Relaxed structures: CsKHCl

One point defect at a time was put into CsKHCl: H vacancy; Cs vacancy. The perfect cell has 32 atoms. Its lattice was held, and the atoms relaxed.

CsKHCl (P4mm), relaxed in r2SCAN (VASP):
{"group": "P4mm", "cell": {"a": 4.414, "c": 7.007}, "sites": [["Cl", "1b", 0.5, 0.5, 0.5093], ["Cs", "1b", 0.5, 0.5, 0.0147], ["H", "1a", 0, 0, 0.9465], ["K", "1a", 0, 0, 0.5627]]}

A neutral H vacancy in CsKHCl (P4mm), 32-atom cell, spin-polarized, relaxed in r2SCAN (VASP):
{"group": "I4mm", "cell": {"a": 12.484, "c": 14.014}, "sites": [["Cl", "8d", 0, 0.2507, 0.7575], ["Cl", "8d", 0, 0.2515, 0.2532], ["Cs", "8d", 0, 0.2536, 0.0073], ["Cs", "8d", 0, 0.2552, 0.5083], ["H", "2a", 0, 0, 0.0053], ["H", "4b", 0, 0.5, 0.4729], ["H", "8c", 0.249, 0.249, 0.9738], ["K", "2a", 0, 0, 0.2335], ["K", "2a", 0, 0, 0.7826], ["K", "4b", 0, 0.5, 0.2814], ["K", "8c", 0.2494, 0.2494, 0.282]]}

A neutral H vacancy in CsKHCl (P4mm), 32-atom cell, spin-polarized, relaxed in PBEsol (Quantum ESPRESSO):
{"group": "I4mm", "cell": {"a": 12.301, "c": 13.771}, "sites": [["Cl", "8d", 0, 0.2505, 0.7568], ["Cl", "8d", 0, 0.2513, 0.2527], ["Cs", "8d", 0, 0.254, 0.0071], ["Cs", "8d", 0, 0.2559, 0.5083], ["H", "2a", 0, 0, 0.0058], ["H", "4b", 0, 0.5, 0.4736], ["H", "8c", 0.2491, 0.2491, 0.975], ["K", "2a", 0, 0, 0.2296], ["K", "2a", 0, 0, 0.7837], ["K", "4b", 0, 0.5, 0.2814], ["K", "8c", 0.2493, 0.2493, 0.2827]]}

A neutral Cs vacancy in CsKHCl (P4mm), 32-atom cell, spin-polarized, relaxed in r2SCAN (VASP):
{"group": "I4mm", "cell": {"a": 12.484, "c": 14.014}, "sites": [["Cl", "2a", 0, 0, 0.2618], ["Cl", "2a", 0, 0, 0.7493], ["Cl", "4b", 0, 0.5, 0.2546], ["Cl", "8c", 0.2495, 0.2495, 0.2554], ["Cs", "2a", 0, 0, 0.5079], ["Cs", "4b", 0, 0.5, 0.0076], ["Cs", "8c", 0.2394, 0.2394, 0.0071], ["H", "8d", 0, 0.2502, 0.4803], ["H", "8d", 0, 0.2697, 0.9669], ["K", "8d", 0, 0.2469, 0.7764], ["K", "8d", 0, 0.2482, 0.2844]]}

A neutral Cs vacancy in CsKHCl (P4mm), 32-atom cell, spin-polarized, relaxed in PBEsol (Quantum ESPRESSO):
{"group": "I4mm", "cell": {"a": 12.301, "c": 13.771}, "sites": [["Cl", "2a", 0, 0, 0.262], ["Cl", "2a", 0, 0, 0.7488], ["Cl", "4b", 0, 0.5, 0.2546], ["Cl", "8c", 0.2496, 0.2496, 0.2541], ["Cs", "2a", 0, 0, 0.5075], ["Cs", "4b", 0, 0.5, 0.0078], ["Cs", "8c", 0.2394, 0.2394, 0.006], ["H", "8d", 0, 0.25, 0.4802], ["H", "8d", 0, 0.271, 0.9688], ["K", "8d", 0, 0.247, 0.7778], ["K", "8d", 0, 0.2483, 0.2838]]}
